Relaxed point defects in InNbO3 (P1)

Each is one defect in a periodic cell, named by the atoms that it adds and removes. Nearby atoms may have rearranged, and its site needn't be the most stable one. Unless it was free, the lattice is the bulk crystal's, which may come from another functional.

One O vacancy (In16Nb16O47, charge +2), loosely relaxed in r2SCAN:
79
Lattice="7.4775 -4.3421 6.1965 0.0232 8.6981 6.178 -11.1991 2.1543 6.1638" pbc="T T T"
O 0.312 0.273 1.893
In -2.064 0.98 2.85
Nb 1.719 0.884 2.901
O 1.737 -0.635 4.073
O -4.177 1.902 4.196
O 0.896 2.067 4.286
O -0.509 4.014 5.602
O 3.257 -2.429 5.661
O -3.273 4.057 5.655
O -1.841 1.514 5.928
O 3.201 0.414 6.122
Nb -7.438 2.19 6.078
Nb -3.705 2.23 6.068
Nb 0.071 2.245 6.112
Nb 1.879 -1.014 6.169
Nb -1.815 5.509 6.218
O 0.392 0.248 6.426
Nb 3.767 2.295 6.404
O -3.293 6.77 6.425
O -0.384 6.757 6.434
O -4.178 0.21 6.475
O -5.598 2.594 6.653
In 5.746 -0.677 6.847
O 1.878 2.711 6.772
In -5.513 5.973 6.974
In -1.744 -0.441 7.182
In 1.9 6.083 7.214
O 1.866 -1.59 7.986
O -9.364 4.843 8.013
O -1.877 4.891 8.016
O -7.891 2.55 8.09
O -3.307 2.475 8.078
O -0.432 2.519 8.051
O 4.168 2.427 8.202
In -5.601 3.213 8.961
Nb -1.856 3.182 9.205
In 1.702 3.099 9.255
In -10.838 6.406 9.482
In -3.526 6.474 9.528
In -7.119 -0.014 9.556
In 0.418 0 9.64
In 3.818 0.088 9.559
In -3.826 0.298 9.59
In -0.273 6.634 9.64
In -7.52 6.846 9.555
O -1.91 1.609 10.341
O -3.249 4.181 10.347
O -5.699 8.135 10.297
O 0.525 -2.286 10.376
O 5.585 1.65 10.353
O -0.431 4.136 10.358
O 4.281 4.243 10.363
O -7.021 6.108 11.732
O -4.244 6.215 11.791
O -3.276 -0.28 11.867
O -0.468 -0.296 11.852
O 0.479 6.26 11.853
O -5.602 3.677 12.123
O 1.894 3.686 12.064
Nb -3.746 -2.109 12.198
Nb -3.743 4.369 12.236
Nb 3.754 4.407 12.24
O -9.324 10.217 12.159
Nb -0.009 4.433 12.273
Nb -1.783 1.144 12.419
Nb -5.55 7.662 12.374
O -3.289 2.409 12.622
O -7.076 8.902 12.571
O -0.397 2.431 12.674
O -1.857 4.814 12.79
O 5.634 4.804 12.78
O -5.696 7 14.148
O -4.142 4.724 14.221
O 0.484 4.677 14.231
O 3.35 4.741 14.235
In -1.898 5.251 15.188
Nb -5.48 5.388 15.443
Nb 1.903 5.402 15.369
O -4.093 6.316 16.492

One Nb vacancy (In16Nb15O48, charge -5), relaxed in r2SCAN:
79
Lattice="7.4775 -4.3421 6.1965 0.0232 8.6981 6.178 -11.1991 2.1543 6.1638" pbc="T T T"
O 0.363 0.438 1.872
In -1.948 0.994 2.752
Nb 1.803 1.11 3.05
O 1.591 -0.457 4.206
O -4.248 1.919 4.153
O 0.408 2.106 4.221
O 3.183 -2.434 5.555
O -3.201 4.031 5.57
O -0.457 4.141 5.724
O -1.851 1.53 5.859
Nb -3.799 2.247 6.08
Nb -0.045 2.245 6.109
Nb 1.845 -0.987 6.211
Nb -1.824 5.51 6.209
O -3.384 6.782 6.31
O -4.218 0.268 6.43
O 3.271 0.273 6.4
O -5.575 2.775 6.466
In -1.836 -0.739 6.633
O 0.411 0.3 6.554
O -0.625 6.883 6.595
O 1.853 2.688 6.652
In -5.522 5.971 6.724
O 1.949 -1.655 7.969
O -3.316 2.407 8.049
O -2.033 4.892 8.007
O 4.202 2.505 8.065
O -0.451 2.583 8.08
O -9.393 4.998 8.085
O -7.99 2.416 8.238
In -5.901 3.231 8.7
In 1.702 3.173 9.105
Nb -1.918 3.211 9.216
In 3.932 -0.105 9.397
In -3.412 0.027 9.353
In -7.313 6.378 9.401
In -11.021 6.553 9.406
In -3.547 6.432 9.498
In -0.098 6.763 9.542
In -6.654 -0.027 9.87
O 0.376 -2.381 10.106
O -0.486 4.139 10.325
O -3.274 4.223 10.333
O 4.305 4.304 10.323
O -5.596 8.127 10.277
O -2.007 1.659 10.352
O 5.602 1.685 10.357
O -8.03 4.165 10.388
In -8.533 9.014 10.56
In 1.123 -0.468 10.844
O -6.918 6.156 11.744
O -3.397 -0.195 11.84
O -4.231 6.248 11.788
O 0.436 6.278 11.845
O -0.676 -0.284 11.875
O 1.856 3.715 11.926
O -5.627 3.679 12.005
Nb -3.748 -2.079 12.23
O -9.488 10.083 12.169
Nb -7.506 4.421 12.294
Nb -3.773 4.353 12.266
Nb -0.083 4.441 12.267
Nb 3.694 4.402 12.251
Nb -1.806 1.071 12.378
Nb -5.59 7.667 12.353
O -7.181 8.733 12.399
O -0.45 2.441 12.577
O -3.352 2.468 12.638
In -5.48 1.415 12.654
O -1.884 4.872 12.689
O 5.568 4.865 12.756
In -8.659 9.073 13.923
O 0.554 4.564 14.134
O -4.196 4.717 14.182
O 3.34 4.708 14.159
O -5.629 7.113 14.187
Nb -5.552 5.376 15.369
Nb 1.847 5.368 15.36
O -4.144 6.288 16.543

One Nb vacancy (In16Nb15O48, charge -4, atomic moments summing to 0.7 μB), relaxed in r2SCAN:
79
Lattice="7.4775 -4.3421 6.1965 0.0232 8.6981 6.178 -11.1991 2.1543 6.1638" pbc="T T T"
O 0.384 0.458 1.847
In -1.92 1.036 2.72
Nb 1.816 1.117 3.044
O 1.598 -0.44 4.201
O -4.27 1.941 4.165
O 0.414 2.116 4.212
O 3.167 -2.448 5.569
O -3.211 4.026 5.569
O -0.473 4.145 5.719
O -1.846 1.529 5.849
Nb -3.775 2.243 6.099
Nb -0.042 2.253 6.104
Nb 1.844 -0.98 6.215
Nb -1.846 5.509 6.215
O -3.44 6.753 6.341
O -4.204 0.261 6.415
O 3.276 0.284 6.367
O -5.563 2.754 6.522
In -1.825 -0.747 6.625
O 0.417 0.309 6.55
O 1.861 2.698 6.631
O -0.657 6.892 6.593
In -5.606 6.002 6.702
O 1.947 -1.628 7.98
O 4.203 2.524 8.04
O -2.038 4.894 8.011
O -3.29 2.396 8.052
O -0.436 2.595 8.075
O -9.374 5.034 8.099
O -7.989 2.411 8.229
In -5.881 3.163 8.761
In 1.709 3.194 9.07
Nb -1.899 3.215 9.226
In 3.857 -0.071 9.421
In -3.388 0.028 9.357
In -7.307 6.386 9.415
In -11.05 6.524 9.415
In -3.526 6.441 9.498
In -0.091 6.775 9.543
In -6.661 -0.04 9.878
O 0.371 -2.392 10.112
O -8.004 4.214 10.345
O -3.268 4.222 10.333
O -0.479 4.157 10.324
O 4.3 4.291 10.329
O -5.597 8.135 10.273
O -1.996 1.663 10.354
O 5.578 1.686 10.356
In -8.449 8.986 10.592
In 1.101 -0.543 10.959
O -6.898 6.159 11.704
O -3.414 -0.196 11.837
O -4.225 6.245 11.795
O 0.429 6.294 11.841
O -0.73 -0.308 11.874
O 1.847 3.711 11.933
O -5.626 3.672 11.995
O -9.501 10.018 12.137
Nb -3.75 -2.089 12.216
Nb 3.693 4.39 12.243
Nb -3.774 4.348 12.258
Nb -7.498 4.428 12.282
Nb -0.086 4.458 12.271
Nb -1.823 1.079 12.387
Nb -5.567 7.658 12.362
O -7.177 8.718 12.406
In -5.483 1.416 12.645
O -0.445 2.438 12.566
O -3.367 2.458 12.628
O -1.888 4.859 12.696
O 5.569 4.855 12.744
In -8.657 9.071 13.926
O 0.558 4.579 14.132
O -4.2 4.706 14.18
O 3.353 4.717 14.162
O -5.627 7.123 14.193
Nb -5.546 5.367 15.364
Nb 1.877 5.372 15.351
O -4.148 6.288 16.532

One In vacancy (In15Nb16O48, charge -1), loosely relaxed in r2SCAN:
79
Lattice="7.4775 -4.3421 6.1965 0.0232 8.6981 6.178 -11.1991 2.1543 6.1638" pbc="T T T"
O 0.459 0.275 1.826
In -1.934 0.939 2.812
Nb 1.807 0.964 3
Nb -5.508 1.055 3.049
O 1.753 -0.562 4.175
O -4.168 1.965 4.187
O 0.512 2.041 4.173
O 3.272 -2.483 5.671
O -0.462 4.049 5.653
O -3.269 4.066 5.712
O -1.854 1.485 5.867
Nb -7.451 2.3 6.015
Nb 0.024 2.1 6.102
Nb -1.676 5.467 6.124
Nb 2.035 -1.093 6.196
Nb -3.716 2.233 6.165
O -4.235 0.28 6.507
O 0.466 0.251 6.462
O 3.355 0.251 6.457
O -3.285 6.733 6.513
O -0.362 6.772 6.457
O -5.613 2.658 6.616
O 1.892 2.666 6.573
In -1.757 -0.808 6.734
In 5.696 -0.107 7.402
In 1.933 6.404 7.397
O 1.865 -1.622 8.037
O 4.207 2.445 8.017
O -7.93 2.495 8.026
O -0.393 2.585 8.026
O -9.436 4.884 8.013
O -2.032 4.951 8.013
O -3.219 2.459 8.054
In -4.279 5.512 8.33
In 1.882 3.187 9.006
In -5.888 2.849 9.208
Nb -1.758 3.261 9.238
In -7.25 6.727 9.289
In 0.177 -0.096 9.407
In -3.616 0.253 9.378
In -6.998 -0.162 9.647
In -10.567 6.429 9.61
In 3.448 0.213 9.803
In -0.394 6.701 9.797
O 0.52 -2.29 10.343
O -7.867 4.006 10.301
O -3.252 4.218 10.284
O 5.479 1.636 10.381
O -1.897 1.7 10.352
O -0.448 4.217 10.356
O 4.246 4.183 10.374
O -5.67 8.208 10.369
O -0.531 -0.254 11.819
O -3.281 -0.246 11.777
O -6.983 6.243 11.786
O 1.885 3.796 11.949
O -4.231 6.293 11.914
O 0.448 6.28 11.93
O -5.579 3.718 12.025
O -9.315 10.246 12.04
Nb -7.474 4.442 12.143
Nb -3.688 4.507 12.133
Nb -3.762 -2.043 12.156
Nb 3.745 4.218 12.298
Nb 0.073 4.397 12.347
Nb -1.881 1.214 12.423
Nb -5.63 7.715 12.385
O -3.348 2.456 12.642
O -0.497 2.484 12.702
O -7.091 8.97 12.653
O 5.635 4.833 12.762
O -1.869 4.871 12.751
O 0.537 4.608 14.246
O -4.183 4.65 14.203
O 3.36 4.675 14.236
O -5.717 7.067 14.22
In -2.058 5.233 15.275
Nb -5.61 5.33 15.305
O -4.149 6.214 16.503

One interstitial O atom (In16Nb16O49, charge -2), relaxed in r2SCAN:
81
Lattice="7.4775 -4.3421 6.1965 0.0232 8.6981 6.178 -11.1991 2.1543 6.1638" pbc="T T T"
O 0.462 0.346 1.907
In -1.992 0.904 2.906
Nb 1.829 1.038 3.071
In 0.175 4.196 3.227
O 1.874 -0.491 4.212
O -4.175 1.932 4.238
O 0.522 2.049 4.226
O 3.228 -2.418 5.666
O -3.231 4.081 5.701
O -0.485 4.106 5.662
O -1.85 1.519 5.943
Nb -3.73 2.254 6.101
Nb 0.011 2.283 6.146
Nb -7.45 2.237 6.158
Nb -1.824 5.551 6.24
Nb 1.89 -0.98 6.264
In 5.648 -0.732 6.487
O -4.168 0.284 6.54
O 0.427 0.3 6.489
O 3.303 0.302 6.497
O -3.342 6.789 6.497
O -0.43 6.819 6.518
O 1.88 2.69 6.635
O -5.58 2.735 6.66
In -1.727 -0.539 7.099
O 1.87 -1.574 8.074
O -3.254 2.5 8.093
O 4.192 2.53 8.096
O -7.881 2.593 8.065
O -0.405 2.612 8.079
O -9.382 4.952 8.059
O -1.857 4.952 8.067
O -5.528 5.54 8.575
In 1.843 3.21 9.049
In -5.694 3.299 9.145
Nb -1.885 3.231 9.248
Nb 5.593 3.253 9.255
In -0.147 6.504 9.418
In -7.409 6.56 9.422
In 3.889 0.071 9.5
In -3.922 0.313 9.527
In 3.649 6.45 9.492
In -3.688 6.491 9.48
In 0.4 0.079 9.714
O -5.593 8.149 10.336
O 0.539 -2.254 10.41
O -1.89 1.662 10.377
O 5.547 1.694 10.405
O -7.872 4.157 10.358
O -3.245 4.236 10.371
O -0.462 4.163 10.423
O 4.241 4.218 10.416
O -4.217 6.271 11.82
O -0.516 -0.26 11.867
O -3.28 -0.229 11.898
O -6.988 6.283 11.877
O 0.449 6.308 11.907
O -5.58 3.754 12.039
O 1.885 3.786 12.071
O -9.302 10.264 12.054
Nb -3.709 -2.067 12.256
Nb -7.439 4.437 12.252
Nb -3.697 4.431 12.319
Nb 3.763 4.428 12.335
Nb 0.038 4.468 12.288
Nb -1.807 1.19 12.433
Nb -5.525 7.684 12.419
In 1.955 1.364 12.467
O -3.29 2.471 12.624
O -7.001 8.993 12.578
O -0.386 2.448 12.731
In -9.218 7.932 12.669
O -1.848 4.846 12.844
O 5.629 4.855 12.839
O -4.157 4.759 14.238
O -5.619 7.115 14.229
O 0.475 4.708 14.281
O 3.334 4.775 14.265
In -1.885 5.219 15.279
Nb 1.86 5.411 15.442
O -4.174 6.296 16.591

One interstitial O atom (In16Nb16O49, charge -1, atomic moments summing to 0.7 μB), relaxed in r2SCAN:
81
Lattice="7.4775 -4.3421 6.1965 0.0232 8.6981 6.178 -11.1991 2.1543 6.1638" pbc="T T T"
O 0.463 0.342 1.905
In -2.007 0.85 2.938
Nb 1.82 1.04 3.067
In 0.167 4.198 3.219
O 1.865 -0.478 4.222
O -4.178 1.927 4.235
O 0.518 2.057 4.224
O 3.21 -2.422 5.67
O -3.3 4.116 5.678
O -0.537 4.096 5.66
O -1.865 1.53 5.951
Nb -3.743 2.276 6.084
Nb 0.007 2.285 6.138
Nb -7.449 2.223 6.158
Nb -1.84 5.549 6.24
Nb 1.873 -0.964 6.27
In 5.671 -0.733 6.513
O -4.162 0.29 6.541
O 0.4 0.299 6.505
O 3.294 0.3 6.502
O -3.407 6.766 6.498
O -0.456 6.819 6.516
O 1.876 2.694 6.623
O -5.587 2.736 6.675
In -1.77 -0.437 7.199
O 1.846 -1.567 8.077
O -3.257 2.502 8.085
O 4.189 2.526 8.098
O -7.883 2.589 8.064
O -0.401 2.611 8.077
O -1.871 4.947 8.059
O -9.373 4.953 8.055
O -5.546 5.56 8.556
In 1.828 3.261 9.008
In -5.712 3.273 9.117
Nb -1.892 3.215 9.244
Nb 5.59 3.251 9.248
In -0.11 6.484 9.383
In 3.968 0.037 9.454
In -3.64 6.471 9.493
In 3.638 6.457 9.467
In -7.45 6.572 9.473
In -3.963 0.318 9.557
In 0.533 0.051 9.759
O -5.601 8.145 10.336
O 0.545 -2.24 10.402
O -1.889 1.653 10.373
O 5.543 1.698 10.402
O -7.869 4.162 10.358
O -3.24 4.237 10.371
O -0.467 4.159 10.417
O 4.249 4.227 10.413
O -4.198 6.27 11.823
O -0.476 -0.256 11.857
O -3.251 -0.24 11.905
O -6.977 6.275 11.883
O 0.463 6.291 11.891
O -5.575 3.74 12.049
O -9.301 10.261 12.047
O 1.887 3.741 12.068
Nb -7.436 4.428 12.249
Nb -3.699 -2.078 12.251
Nb -3.701 4.421 12.317
Nb 0.026 4.48 12.271
Nb 3.78 4.459 12.321
Nb -1.79 1.176 12.426
Nb -5.507 7.683 12.419
In 1.936 1.557 12.629
O -3.266 2.462 12.62
In -9.198 7.904 12.593
O -7 8.987 12.571
O -0.299 2.392 12.709
O 5.624 4.839 12.837
O -1.837 4.812 12.851
O -4.154 4.762 14.234
O -5.613 7.118 14.227
O 0.479 4.692 14.272
O 3.33 4.783 14.258
In -1.888 5.226 15.278
Nb 1.856 5.391 15.43
O -4.174 6.302 16.592

One interstitial Nb atom (In16Nb17O48, charge +5), loosely relaxed in r2SCAN:
81
Lattice="7.4775 -4.3421 6.1965 0.0232 8.6981 6.178 -11.1991 2.1543 6.1638" pbc="T T T"
O 0.27 0.124 1.854
Nb 1.73 0.899 2.926
In -1.826 0.95 3.775
O 0.243 1.906 4.128
O 1.686 -0.624 4.168
O -3.934 1.872 4.155
O 3.328 -2.385 5.647
O -0.407 4.085 5.613
O -3.319 4.101 5.677
O -1.858 1.47 5.878
Nb -7.43 2.173 5.971
Nb -1.832 5.287 6.024
Nb 1.912 -0.988 6.231
Nb -3.789 2.21 6.22
Nb 0.095 2.211 6.174
O -4.234 0.302 6.517
O 0.469 0.279 6.549
O 3.325 0.263 6.47
O -0.486 6.845 6.549
O -5.637 2.679 6.623
O 1.904 2.679 6.575
O -3.179 6.861 6.592
In 5.599 -0.673 6.996
In -1.895 -0.654 7.122
In -5.357 6.078 7.209
In 1.766 6.201 7.241
Nb -1.806 7.619 7.929
O 1.987 -1.693 8.027
O -8.03 2.439 7.98
O 4.233 2.445 7.972
O -3.219 2.588 8.028
O -0.439 2.661 8.003
O -9.472 4.8 7.952
O -1.832 5.161 8.026
O -3.915 8.889 8.058
In 1.807 3.016 9.141
In -5.846 3.2 9.086
Nb 5.546 3.157 9.106
Nb -1.809 3.392 9.249
Nb -5.331 9.681 9.157
In -10.846 6.329 9.368
In 0.254 -0.075 9.496
In -7.01 0.072 9.463
In 3.527 0.067 9.482
In -3.758 0.436 9.481
In -7.616 6.887 9.586
In -0.014 6.516 9.893
In -3.595 6.568 9.91
O -1.888 1.809 10.342
O -8.061 4.003 10.315
O 4.227 4.215 10.293
O -3.231 4.347 10.344
O -5.472 8.058 10.299
O 0.699 -2.385 10.372
O 5.515 1.683 10.395
O -0.382 4.263 10.368
O -0.542 -0.338 11.745
O -3.285 -0.197 11.733
O -6.934 6.205 11.753
O 0.532 6.222 11.937
O -4.148 6.272 11.932
Nb -3.668 -2.029 12.02
O -5.578 3.65 11.966
O 1.955 3.639 12.021
O -9.341 10.191 11.963
Nb -7.456 4.371 12.101
Nb 3.687 4.475 12.097
Nb -3.731 4.301 12.29
Nb -1.767 1.13 12.376
Nb 0.004 4.364 12.408
Nb -5.622 7.647 12.41
O -3.257 2.428 12.625
O -7.089 8.915 12.587
O -0.339 2.383 12.671
O 5.654 4.801 12.743
O -1.816 4.769 12.823
O 0.661 4.59 14.229
O -4.15 4.679 14.199
O -5.672 7.069 14.202
In -2.022 5.234 15.305
O -4.13 6.254 16.446

One interstitial Nb atom (In16Nb17O48, charge +4, atomic moments summing to 0.7 μB), loosely relaxed in r2SCAN:
81
Lattice="7.4775 -4.3421 6.1965 0.0232 8.6981 6.178 -11.1991 2.1543 6.1638" pbc="T T T"
O 0.288 0.151 1.857
Nb 1.742 0.91 2.943
In -1.843 1.153 3.618
O 0.327 1.935 4.144
O 1.702 -0.621 4.173
O -4.026 1.897 4.175
O -0.401 4.106 5.625
O 3.331 -2.376 5.659
O -3.329 4.112 5.702
O -1.858 1.55 5.799
Nb -7.434 2.173 5.994
Nb -1.836 5.295 6.038
Nb 1.912 -0.989 6.24
Nb -3.777 2.208 6.244
Nb 0.082 2.209 6.169
O -4.212 0.292 6.515
O 0.466 0.288 6.536
O 3.322 0.266 6.497
O -5.632 2.684 6.614
O 1.903 2.688 6.577
O -0.487 6.845 6.563
O -3.179 6.869 6.607
In -1.9 -0.759 6.891
In 5.589 -0.776 6.902
In -5.33 6.034 7.198
In 1.746 6.078 7.165
O 1.957 -1.685 8.033
O -8.012 2.457 7.984
O 4.228 2.46 7.985
O -3.224 2.567 8.048
O -0.441 2.652 8.009
O -9.458 4.809 7.957
O -1.836 5.143 8.039
Nb -1.797 7.63 7.962
O -3.947 8.921 8.058
In -5.837 3.189 9.112
Nb 5.544 3.161 9.128
In 1.809 2.987 9.156
Nb -5.36 9.688 9.193
Nb -1.796 3.4 9.264
In -3.681 0.376 9.44
In -10.844 6.349 9.356
In 0.165 -0.108 9.456
In 3.519 0.033 9.488
In -6.997 0.061 9.46
In -7.599 6.862 9.579
In -0.004 6.541 9.896
In -3.565 6.58 9.921
O -1.879 1.796 10.348
O -8.022 4.003 10.321
O 4.229 4.216 10.314
O -5.482 8.054 10.306
O 0.643 -2.395 10.369
O 5.515 1.683 10.402
O -3.228 4.341 10.358
O -0.388 4.25 10.376
O -3.267 -0.212 11.739
O -0.524 -0.324 11.753
O -6.946 6.216 11.774
O 0.532 6.224 11.94
O -4.156 6.27 11.934
Nb -3.661 -2.04 12.045
O 1.95 3.65 12.027
O -5.582 3.656 11.963
O -9.334 10.193 11.956
Nb -7.46 4.375 12.125
Nb 3.681 4.478 12.128
Nb -3.739 4.285 12.301
Nb -1.758 1.123 12.372
Nb 0.004 4.363 12.426
Nb -5.614 7.642 12.417
O -3.253 2.426 12.635
O -7.059 8.929 12.604
O -0.348 2.392 12.676
O 5.654 4.798 12.748
O -1.822 4.782 12.828
O 0.623 4.59 14.244
O -4.159 4.683 14.204
O -5.665 7.076 14.216
In -2.015 5.264 15.303
O -4.135 6.245 16.465

One interstitial In atom (In17Nb16O48, charge +3), loosely relaxed in r2SCAN:
81
Lattice="7.4775 -4.3421 6.1965 0.0232 8.6981 6.178 -11.1991 2.1543 6.1638" pbc="T T T"
O 0.456 0.357 1.886
In -1.347 1.481 2.49
In 3.83 -2.245 3.373
In 0.149 4.709 3.519
In -2.993 -0.106 4.082
O 0.403 1.977 4.1
O 1.902 -0.536 4.187
O -4.177 1.917 4.189
O -3.235 4.046 5.645
O 3.247 -2.462 5.656
O -0.463 4.078 5.665
O -1.844 1.465 5.849
Nb 0.021 2.236 6.003
Nb -7.445 2.181 6.106
Nb -3.724 2.284 6.121
O -3.951 0.085 6.226
Nb -1.874 5.545 6.245
Nb 1.905 -0.989 6.25
O 0.418 0.231 6.447
O -3.273 6.798 6.443
O 3.39 0.214 6.534
O -0.414 6.767 6.53
O 1.879 2.574 6.585
O -5.572 2.545 6.656
In 2.033 5.809 6.925
In 5.665 -0.292 7.265
In -1.729 -0.296 7.388
In -5.867 6.574 7.577
O -3.245 2.359 8.047
O -7.888 2.453 8.049
O -0.45 2.478 7.999
O 1.889 -1.612 8.056
O 4.2 2.521 8.068
O -9.252 4.906 8.063
O -2.01 4.899 8.069
In 1.871 3.066 9.079
In -5.581 2.908 9.182
Nb -1.814 3.081 9.208
Nb -9.259 3.155 9.211
Nb 5.572 3.233 9.247
In -3.569 5.989 9.339
In 0.003 6.684 9.421
In 3.475 -0.096 9.552
In -4.001 0.045 9.713
In -7.972 6.435 9.67
In 0.294 0.142 9.772
O -3.262 4.072 10.331
O -0.437 4.108 10.313
O -5.505 8.197 10.322
O 0.455 -2.324 10.354
O -1.776 1.554 10.351
O 5.726 1.655 10.374
O -7.936 4.169 10.364
O 4.263 4.173 10.384
O -4.301 6.092 11.738
O -6.99 6.226 11.842
O 0.524 6.254 11.833
O -3.183 -0.334 11.881
O -0.443 -0.32 11.893
O -5.593 3.578 12.113
O 1.888 3.696 12.115
Nb 0.029 4.463 12.136
O -9.273 10.118 12.058
Nb -7.44 4.392 12.283
Nb -3.674 4.376 12.318
Nb 3.803 4.453 12.364
Nb -5.526 7.618 12.364
Nb -1.814 1.139 12.459
O -3.326 2.36 12.627
O -6.962 8.9 12.576
O -0.371 2.405 12.66
O -1.831 4.816 12.758
O 5.68 4.859 12.788
O -4.149 4.631 14.225
O 0.486 4.575 14.206
O 3.298 4.676 14.249
O -5.503 7.066 14.181
In -1.854 5.379 15.191
Nb 1.758 5.388 15.378
O -4.128 6.329 16.522
Nb -3.636 6.503 18.38

One interstitial In atom (In17Nb16O48, charge +1), loosely relaxed in r2SCAN:
81
Lattice="7.4775 -4.3421 6.1965 0.0232 8.6981 6.178 -11.1991 2.1543 6.1638" pbc="T T T"
Nb -0.009 0.074 0.111
O 0.501 0.219 1.999
In -2.051 1.222 2.867
In -0.152 4.089 3.258
O -4.172 1.896 4.236
O 1.855 -0.492 4.253
O 0.537 2.046 4.271
O 3.239 -2.441 5.714
O -3.281 4.084 5.744
O -0.523 4.085 5.681
O -1.851 1.531 5.896
Nb -3.729 2.24 6.071
Nb -7.5 2.141 6.151
Nb 0.001 2.205 6.166
Nb 1.934 -1.059 6.284
Nb -1.806 5.482 6.325
In -5.489 5.661 6.339
Nb 3.694 2.243 6.357
O -4.136 0.219 6.517
O 0.462 0.305 6.54
O -3.313 6.788 6.487
In -1.722 -0.723 6.645
O 3.329 0.265 6.597
O -0.437 6.798 6.604
O 5.611 -3.812 6.68
O -5.567 2.6 6.721
O 1.865 2.763 6.705
O 1.8 -1.613 8.101
O -3.285 2.453 8.11
O -7.857 2.559 8.095
O -0.428 2.593 8.107
O -9.389 4.921 8.096
O -1.919 4.94 8.146
O 4.24 2.427 8.198
In -5.545 2.486 8.995
In -8.095 7.165 9.03
In 1.613 3.259 9.224
In 0.602 6.644 9.172
Nb -1.916 3.148 9.266
Nb -9.215 3.269 9.347
Nb -5.61 9.673 9.28
Nb 5.66 3.263 9.394
In 3.836 6.284 9.448
In 3.865 0.199 9.47
In -3.549 -0.057 9.561
In 0.487 -0.076 9.562
In -5.937 5.333 9.908
In -2.518 6.471 10.028
O 0.542 -2.283 10.436
O -1.92 1.594 10.412
O -0.42 4.021 10.444
O -3.131 4.282 10.423
O -5.675 8.174 10.412
O 5.585 1.661 10.451
O -7.887 4.073 10.497
O 4.29 4.232 10.455
O -4.287 6.209 11.691
O -3.258 -0.284 11.94
O -0.451 -0.262 11.925
O -6.949 6.178 11.907
O 0.466 6.308 11.88
O -5.582 3.817 11.991
O 1.881 3.773 12.049
O -9.295 10.26 12.012
In -5.557 1.349 12.345
Nb 0.006 4.491 12.258
In -9.155 7.735 12.269
Nb -1.767 1.08 12.438
Nb -3.703 4.315 12.407
Nb 3.732 4.359 12.401
Nb -5.489 7.642 12.442
O -3.307 2.45 12.621
O -7.016 8.927 12.645
O -1.844 4.94 12.789
O -0.494 2.491 12.872
O 0.496 4.634 14.275
O 3.363 4.733 14.313
O -4.09 4.79 14.286
O -5.626 7.087 14.284
In -2.072 5.679 15.291
O -4.125 6.236 16.661

O in place of one Nb atom (In16Nb15O49, charge +1), loosely relaxed in r2SCAN:
80
Lattice="7.4775 -4.3421 6.1965 0.0232 8.6981 6.178 -11.1991 2.1543 6.1638" pbc="T T T"
O 0.504 0.438 1.69
In -1.929 0.655 2.836
Nb 1.835 0.946 2.944
In 0.196 4.202 3.295
O 1.811 -0.604 4.06
O 0.591 2.011 4.129
O -4.155 1.9 4.182
O -3.272 3.962 5.611
O -0.502 3.971 5.559
O -9.279 1.866 5.716
O -1.768 1.336 5.99
Nb 0.063 2.168 6.049
Nb -7.357 2.336 5.957
Nb 2.037 -1.063 6.139
Nb -3.64 2.151 6.234
Nb -1.788 5.472 6.15
O 3.49 0.119 6.33
O -0.404 6.759 6.328
O -4.106 0.125 6.409
O 0.505 0.163 6.364
O -3.357 6.612 6.421
O 1.917 2.549 6.589
O -5.501 2.406 6.781
In 1.943 5.99 6.756
In -5.79 5.576 7.072
In -1.471 -0.498 7.308
In 5.428 0.102 7.501
O 4.281 2.334 7.911
O 1.973 -1.642 7.957
O -3.158 2.527 8.007
O -0.288 2.533 8.01
O -7.841 2.666 7.954
O -1.777 4.869 7.968
O -9.293 5.207 8.453
In 1.98 3.004 8.949
In -5.852 3.143 8.934
Nb 1.976 -3.219 9.227
Nb 5.566 3.119 9.17
Nb -1.651 3.24 9.231
In 3.966 6.265 9.407
In -3.551 6.395 9.476
In -0.027 6.506 9.496
In 3.435 -0.019 9.735
In -8.003 7.641 9.702
In 0.143 0.272 9.751
O -1.95 1.575 10.131
O -7.746 3.889 10.23
O -5.844 8.147 10.231
O 0.51 -2.233 10.28
O 5.502 1.579 10.308
O 4.255 4.071 10.345
O -3.125 4.193 10.313
In -4.06 1.507 10.511
O -0.32 3.954 10.454
O -3.795 -0.283 11.506
O -7.228 6.387 11.597
O -4.281 6.19 11.74
O 3.076 5.993 11.754
O 0.438 -0.068 11.899
O -5.654 3.954 11.905
O 0.41 6.189 11.875
Nb -7.457 4.544 11.983
Nb -3.756 -2.021 12.06
O 1.782 3.33 12.234
Nb -3.676 4.338 12.209
Nb 3.729 4.206 12.301
Nb -5.546 7.678 12.326
Nb 0.102 4.419 12.385
O -3.878 2.388 12.455
O -7.005 9.029 12.504
O -1.807 4.519 12.794
O 5.562 4.654 12.779
O -1.285 1.368 13.45
O -0.227 2.332 13.822
O -5.766 6.993 14.088
O -4.095 4.641 14.174
O 3.329 4.653 14.211
O 0.476 4.76 14.269
In -2.2 5.643 15.077
O -4.067 6.066 16.381
